Relaxed structures: P63mc ZnO(0001)B on Fm-3m Li2O(111)

4 cells of ZnO(0001)B on 4 of Li2O(111), with [11-20] along [10-1]; the film is strained by −0.1% and −0.1% in the plane and +0.1% along its normal. The learned potential PET-MAD placed the film on the substrate, for up to three pairs of terminations. DFT then relaxed up to 6 Å on each side of the interface, with the rest of the substrate held and the rest of the film rigid, and the same atoms of each slab alone.

The interface (56 Li, 64 O and 36 Zn atoms), relaxed in r2SCAN+rVV10:
156
Lattice="6.4555 0 0 -3.2277 5.5906 0 0 0 53.76" pbc="T T F"
Li 0.002 1.861 6.714
Li 3.23 1.861 6.714
Li -1.612 4.657 6.714
Li 1.616 4.657 6.714
O -1.611 2.794 7.341
O 1.616 2.794 7.341
O -3.225 5.589 7.341
O 0.003 5.589 7.341
Li 1.618 0.932 8
Li 4.846 0.932 8
Li 0.004 3.727 8
Li 3.232 3.727 8
Li 1.614 2.793 9.312
Li 4.842 2.793 9.312
Li 0 5.588 9.312
Li 3.228 5.588 9.312
O 1.619 0.931 9.969
O 4.846 0.931 9.969
O 0.005 3.726 9.969
O 3.232 3.726 9.969
Li 0.001 1.862 10.615
Li 3.229 1.862 10.615
Li -1.613 4.657 10.615
Li 1.615 4.657 10.615
Li 1.614 0.932 11.921
Li 4.842 0.932 11.921
Li 0 3.727 11.921
Li 3.228 3.727 11.921
O 0 1.864 12.58
O 3.228 1.864 12.58
O -1.614 4.659 12.58
O 1.614 4.659 12.58
Li 0 0 13.239
Li 3.228 0 13.239
Li -1.614 2.795 13.239
Li 1.614 2.795 13.239
Li 0 1.864 14.556
Li 3.228 1.864 14.556
Li -1.614 4.659 14.556
Li 1.614 4.659 14.556
O 0 0 15.215
O 3.228 0 15.215
O -1.614 2.795 15.215
O 1.614 2.795 15.215
Li 1.614 0.932 15.874
Li 4.842 0.932 15.874
Li 0 3.727 15.874
Li 3.228 3.727 15.874
Li 0 0 17.192
Li 3.228 0 17.192
Li -1.614 2.795 17.192
Li 1.614 2.795 17.192
O 1.614 0.932 17.85
O 4.842 0.932 17.85
O 0 3.727 17.85
O 3.228 3.727 17.85
Li 0 1.864 18.509
Li 3.228 1.864 18.509
Li -1.614 4.659 18.509
Li 1.614 4.659 18.509
Li 1.614 0.933 19.82
Li 4.839 0.932 19.82
Li -0.001 3.727 19.816
Li 3.226 3.725 19.82
O 3.226 1.863 20.438
O -0.001 1.859 20.484
O -1.619 4.661 20.484
O 1.616 4.661 20.484
Li 6.454 0 21.133
Li -1.598 2.805 21.126
Li 1.594 2.806 21.127
Li -0.002 5.569 21.127
Li 3.224 1.863 22.31
Li -0.004 1.909 22.506
Li -1.578 4.635 22.506
Li 1.573 4.636 22.506
O -0.001 0.001 23.13
O 3.224 0.029 23.079
O 1.636 2.78 23.08
O 4.812 2.78 23.079
Li 1.861 1.076 23.864
Li 4.579 1.081 23.869
Li 3.224 3.425 23.871
Li -0.005 3.726 24.013
Zn 3.218 5.587 24.962
O 1.533 0.887 25.946
O 4.903 0.887 25.945
O 3.218 3.805 25.945
O -0.01 3.723 25.98
Zn 3.217 1.859 26.468
Zn -0.01 1.963 26.701
Zn -1.535 4.604 26.701
Zn 1.515 4.604 26.701
O 3.216 1.859 28.475
O -0.012 1.86 28.64
O -1.626 4.654 28.639
O 1.601 4.654 28.64
Zn 1.625 0.941 29.23
Zn 4.806 0.941 29.23
Zn 3.216 3.695 29.23
Zn -0.012 3.723 29.266
O 1.601 0.927 31.201
O 4.829 0.927 31.201
O -0.012 3.723 31.201
O 3.215 3.723 31.201
Zn -0.013 1.859 31.831
Zn 3.215 1.859 31.831
Zn -1.626 4.654 31.831
Zn 1.601 4.654 31.831
O -0.012 1.859 33.806
O 3.216 1.859 33.806
O -1.626 4.655 33.806
O 1.602 4.655 33.806
Zn 1.602 0.928 34.434
Zn 4.829 0.928 34.434
Zn -0.012 3.723 34.434
Zn 3.216 3.723 34.434
O 1.601 0.927 36.409
O 4.829 0.927 36.409
O -0.012 3.723 36.409
O 3.215 3.723 36.409
Zn -0.013 1.859 37.039
Zn 3.215 1.859 37.039
Zn -1.626 4.654 37.039
Zn 1.601 4.654 37.039
O -0.012 1.859 39.014
O 3.216 1.859 39.014
O -1.626 4.655 39.014
O 1.602 4.655 39.014
Zn 1.602 0.928 39.642
Zn 4.829 0.928 39.642
Zn -0.012 3.723 39.642
Zn 3.216 3.723 39.642
O 1.601 0.927 41.617
O 4.829 0.927 41.617
O -0.012 3.723 41.617
O 3.215 3.723 41.617
Zn -0.013 1.859 42.247
Zn 3.215 1.859 42.247
Zn -1.626 4.654 42.247
Zn 1.601 4.654 42.247
O -0.016 1.862 44.181
O 3.212 1.857 44.221
O -1.622 4.66 44.221
O 1.592 4.662 44.221
Zn 3.212 3.727 44.766
Zn 1.558 0.953 44.896
Zn 4.868 0.956 44.901
Zn -0.014 3.676 44.901
O 1.597 0.928 46.834
O 4.809 0.933 46.838
O -0.019 3.74 46.837
O 3.205 3.731 46.848
Zn 3.2 1.831 47.109
Zn -1.603 4.678 47.112
Zn 1.562 4.683 47.11

The strained slab of P63mc ZnO(0001)B alone (36 O and 36 Zn atoms), relaxed in r2SCAN+rVV10:
72
Lattice="6.4555 0 0 -3.2277 5.5906 0 0 0 35.84" pbc="T T F"
Zn 3.21 5.586 6.899
O 1.501 0.873 7.748
O 4.919 0.872 7.747
O 3.21 3.832 7.748
O -0.018 3.722 7.838
Zn 3.21 1.859 8.149
Zn -0.018 1.984 8.541
Zn -1.523 4.592 8.541
Zn 1.487 4.591 8.54
O 3.21 1.858 10.221
O -0.018 1.853 10.475
O -1.636 4.656 10.476
O 1.6 4.656 10.475
Zn 1.635 0.949 11.035
Zn 4.784 0.949 11.034
Zn 3.21 3.676 11.034
Zn -0.018 3.721 11.08
O 1.596 0.926 13.011
O 4.824 0.926 13.011
O -0.018 3.721 13.011
O 3.21 3.721 13.011
Zn -0.018 1.857 13.641
Zn 3.21 1.857 13.641
Zn -1.632 4.653 13.641
Zn 1.596 4.653 13.641
O -0.018 1.858 15.616
O 3.21 1.858 15.616
O -1.631 4.653 15.616
O 1.596 4.653 15.616
Zn 1.596 0.926 16.244
Zn 4.824 0.926 16.244
Zn -0.018 3.722 16.244
Zn 3.21 3.722 16.244
O 1.596 0.926 18.219
O 4.824 0.926 18.219
O -0.018 3.721 18.219
O 3.21 3.721 18.219
Zn -0.018 1.857 18.849
Zn 3.21 1.857 18.849
Zn -1.632 4.653 18.849
Zn 1.596 4.653 18.849
O -0.018 1.858 20.824
O 3.21 1.858 20.824
O -1.631 4.653 20.824
O 1.596 4.653 20.824
Zn 1.596 0.926 21.453
Zn 4.824 0.926 21.453
Zn -0.018 3.722 21.453
Zn 3.21 3.722 21.453
O 1.596 0.926 23.427
O 4.824 0.926 23.427
O -0.018 3.721 23.427
O 3.21 3.721 23.427
Zn -0.018 1.857 24.057
Zn 3.21 1.857 24.057
Zn -1.632 4.653 24.057
Zn 1.596 4.653 24.057
O -0.021 1.861 25.991
O 3.206 1.855 26.031
O -1.628 4.659 26.031
O 1.586 4.661 26.032
Zn 3.207 3.726 26.576
Zn 1.553 0.951 26.706
Zn 4.862 0.955 26.712
Zn -0.019 3.675 26.711
O 1.591 0.927 28.644
O 4.803 0.932 28.648
O -0.025 3.739 28.648
O 3.2 3.73 28.659
Zn 3.195 1.829 28.92
Zn -1.608 4.676 28.922
Zn 1.557 4.682 28.92

The interface (56 Li, 64 O and 36 Zn atoms), relaxed in r2SCAN+rVV10:
156
Lattice="6.4555 0 0 -3.2277 5.5906 0 0 0 56" pbc="T T F"
Li 0.002 1.861 7.27
Li 3.23 1.861 7.27
Li -1.612 4.657 7.27
Li 1.616 4.657 7.27
O -1.611 2.794 7.897
O 1.616 2.794 7.897
O -3.225 5.589 7.897
O 0.003 5.589 7.897
Li 1.618 0.932 8.556
Li 4.846 0.932 8.556
Li 0.004 3.727 8.556
Li 3.232 3.727 8.556
Li 1.614 2.793 9.867
Li 4.842 2.793 9.867
Li 0 5.588 9.867
Li 3.228 5.588 9.867
O 1.619 0.931 10.525
O 4.846 0.931 10.525
O 0.005 3.726 10.525
O 3.232 3.726 10.525
Li 0.001 1.862 11.171
Li 3.229 1.862 11.171
Li -1.613 4.657 11.171
Li 1.615 4.657 11.171
Li 1.614 0.932 12.477
Li 4.842 0.932 12.477
Li 0 3.727 12.477
Li 3.228 3.727 12.477
O 0 1.864 13.136
O 3.228 1.864 13.136
O -1.614 4.659 13.136
O 1.614 4.659 13.136
Li 0 0 13.794
Li 3.228 0 13.794
Li -1.614 2.795 13.794
Li 1.614 2.795 13.794
Li 0 1.864 15.112
Li 3.228 1.864 15.112
Li -1.614 4.659 15.112
Li 1.614 4.659 15.112
O 0 0 15.771
O 3.228 0 15.771
O -1.614 2.795 15.771
O 1.614 2.795 15.771
Li 1.614 0.932 16.43
Li 4.842 0.932 16.43
Li 0 3.727 16.43
Li 3.228 3.727 16.43
Li 0 0 17.748
Li 3.228 0 17.748
Li -1.614 2.795 17.748
Li 1.614 2.795 17.748
O 1.614 0.932 18.406
O 4.842 0.932 18.406
O 0 3.727 18.406
O 3.228 3.727 18.406
Li 0 1.864 19.065
Li 3.228 1.864 19.065
Li -1.614 4.659 19.065
Li 1.614 4.659 19.065
Li 1.613 0.928 20.383
Li 4.841 0.932 20.377
Li -0.004 3.73 20.384
Li 3.231 3.73 20.384
O -0.006 1.861 21.028
O 3.233 1.861 21.028
O 1.613 4.666 21.028
O -1.614 4.66 21.061
Li -0.001 0.002 21.703
Li 3.228 0.002 21.703
Li -1.615 2.795 21.702
Li 1.613 2.796 21.664
Li 0.032 1.884 23.005
Li 3.194 1.885 23.006
Li 1.613 4.622 23.005
Li -1.615 4.66 23.095
O 1.613 2.797 23.574
O 3.248 0.014 23.7
O 6.433 0.014 23.698
O 4.84 2.772 23.699
Li 4.841 0.934 24.182
Li 1.612 0.999 24.358
Li 0.056 3.696 24.359
Li 3.17 3.697 24.359
O 1.611 0.986 26.236
O 0.04 3.706 26.237
O 3.182 3.707 26.237
Zn -1.616 2.975 26.667
Zn -3.079 5.508 26.667
Zn -0.153 5.508 26.665
Zn 1.612 2.8 26.798
O 3.243 0.016 28.632
O 6.434 0.017 28.633
O 4.838 2.781 28.634
O 1.611 2.801 28.782
Zn 1.611 0.93 29.3
Zn 4.838 0.938 29.308
Zn -0.009 3.737 29.3
Zn 3.231 3.737 29.301
O 1.611 0.938 31.269
O 4.838 0.938 31.269
O -0.003 3.733 31.269
O 3.225 3.733 31.269
Zn -0.003 0.006 31.898
Zn 3.225 0.006 31.898
Zn -1.617 2.802 31.898
Zn 1.611 2.802 31.898
O -0.003 0.006 33.872
O 3.224 0.006 33.872
O -1.617 2.801 33.872
O 1.611 2.801 33.872
Zn 1.61 0.937 34.502
Zn 4.838 0.937 34.502
Zn -0.003 3.733 34.502
Zn 3.224 3.733 34.502
O 1.611 0.938 36.477
O 4.838 0.938 36.477
O -0.003 3.733 36.477
O 3.225 3.733 36.477
Zn -0.003 0.006 37.106
Zn 3.225 0.006 37.106
Zn -1.617 2.802 37.106
Zn 1.611 2.802 37.106
O -0.003 0.006 39.081
O 3.224 0.006 39.081
O -1.617 2.801 39.081
O 1.611 2.801 39.081
Zn 1.61 0.937 39.711
Zn 4.838 0.937 39.711
Zn -0.003 3.733 39.711
Zn 3.224 3.733 39.711
O 1.611 0.938 41.686
O 4.838 0.938 41.686
O -0.003 3.733 41.686
O 3.225 3.733 41.686
Zn -0.003 0.006 42.314
Zn 3.225 0.006 42.314
Zn -1.617 2.802 42.314
Zn 1.611 2.802 42.314
O 6.45 0.009 44.256
O -1.569 2.833 44.292
O 1.556 2.834 44.292
O -0.007 5.54 44.293
Zn 1.635 0.956 44.832
Zn 4.809 0.955 44.831
Zn 3.222 3.704 44.831
Zn -0.006 3.736 45.163
O 1.581 0.931 46.781
O 4.857 0.928 46.781
O 3.22 3.764 46.779
Zn 6.448 0.009 47.04
O -0.009 3.74 47.244
Zn 3.219 0.194 47.681
Zn 1.763 2.718 47.679
Zn 4.678 2.716 47.679
O 3.22 1.877 48.706

The strained slab of P63mc ZnO(0001)B alone (36 O and 36 Zn atoms), relaxed in r2SCAN+rVV10:
72
Lattice="6.4555 0 0 -3.2277 5.5906 0 0 0 35.84" pbc="T T F"
O 1.612 0.975 6.636
O 0.021 3.717 6.639
O 3.193 3.724 6.636
Zn 1.61 2.805 7.147
Zn -1.623 3.078 7.217
Zn -2.995 5.467 7.215
Zn -0.241 5.461 7.212
O 3.235 0.018 9.154
O 6.44 0.019 9.155
O 1.61 2.806 9.197
O 4.836 2.793 9.157
Zn 4.836 0.941 9.803
Zn 1.609 0.963 9.798
Zn 0.013 3.727 9.797
Zn 3.204 3.728 9.798
O 1.609 0.943 11.767
O 4.837 0.943 11.767
O -0.005 3.738 11.767
O 3.223 3.738 11.767
Zn -0.004 0.011 12.396
Zn 3.223 0.011 12.396
Zn -1.618 2.806 12.396
Zn 1.609 2.806 12.396
O -0.005 0.01 14.37
O 3.223 0.01 14.37
O -1.619 2.806 14.37
O 1.609 2.806 14.37
Zn 1.609 0.942 15
Zn 4.837 0.942 15
Zn -0.005 3.737 15
Zn 3.223 3.737 15
O 1.609 0.943 16.975
O 4.837 0.943 16.975
O -0.005 3.738 16.975
O 3.223 3.738 16.975
Zn -0.004 0.011 17.604
Zn 3.223 0.011 17.604
Zn -1.618 2.806 17.604
Zn 1.609 2.806 17.604
O -0.005 0.01 19.578
O 3.223 0.01 19.578
O -1.619 2.806 19.578
O 1.609 2.806 19.578
Zn 1.609 0.942 20.208
Zn 4.837 0.942 20.208
Zn -0.005 3.737 20.208
Zn 3.223 3.737 20.208
O 1.609 0.943 22.183
O 4.837 0.943 22.183
O -0.005 3.738 22.183
O 3.223 3.738 22.183
Zn -0.004 0.011 22.812
Zn 3.223 0.011 22.812
Zn -1.618 2.806 22.812
Zn 1.609 2.806 22.812
O -0.007 0.013 24.754
O -1.57 2.838 24.79
O 1.554 2.839 24.79
O -0.009 5.544 24.791
Zn 1.634 0.96 25.33
Zn 4.807 0.96 25.329
Zn 3.221 3.708 25.328
Zn -0.008 3.74 25.661
O 1.579 0.936 27.279
O 4.855 0.932 27.279
O 3.218 3.769 27.277
Zn 6.447 0.013 27.538
O -0.011 3.744 27.741
Zn 3.218 0.198 28.179
Zn 1.762 2.723 28.177
Zn 4.677 2.72 28.177
O 3.218 1.881 29.204
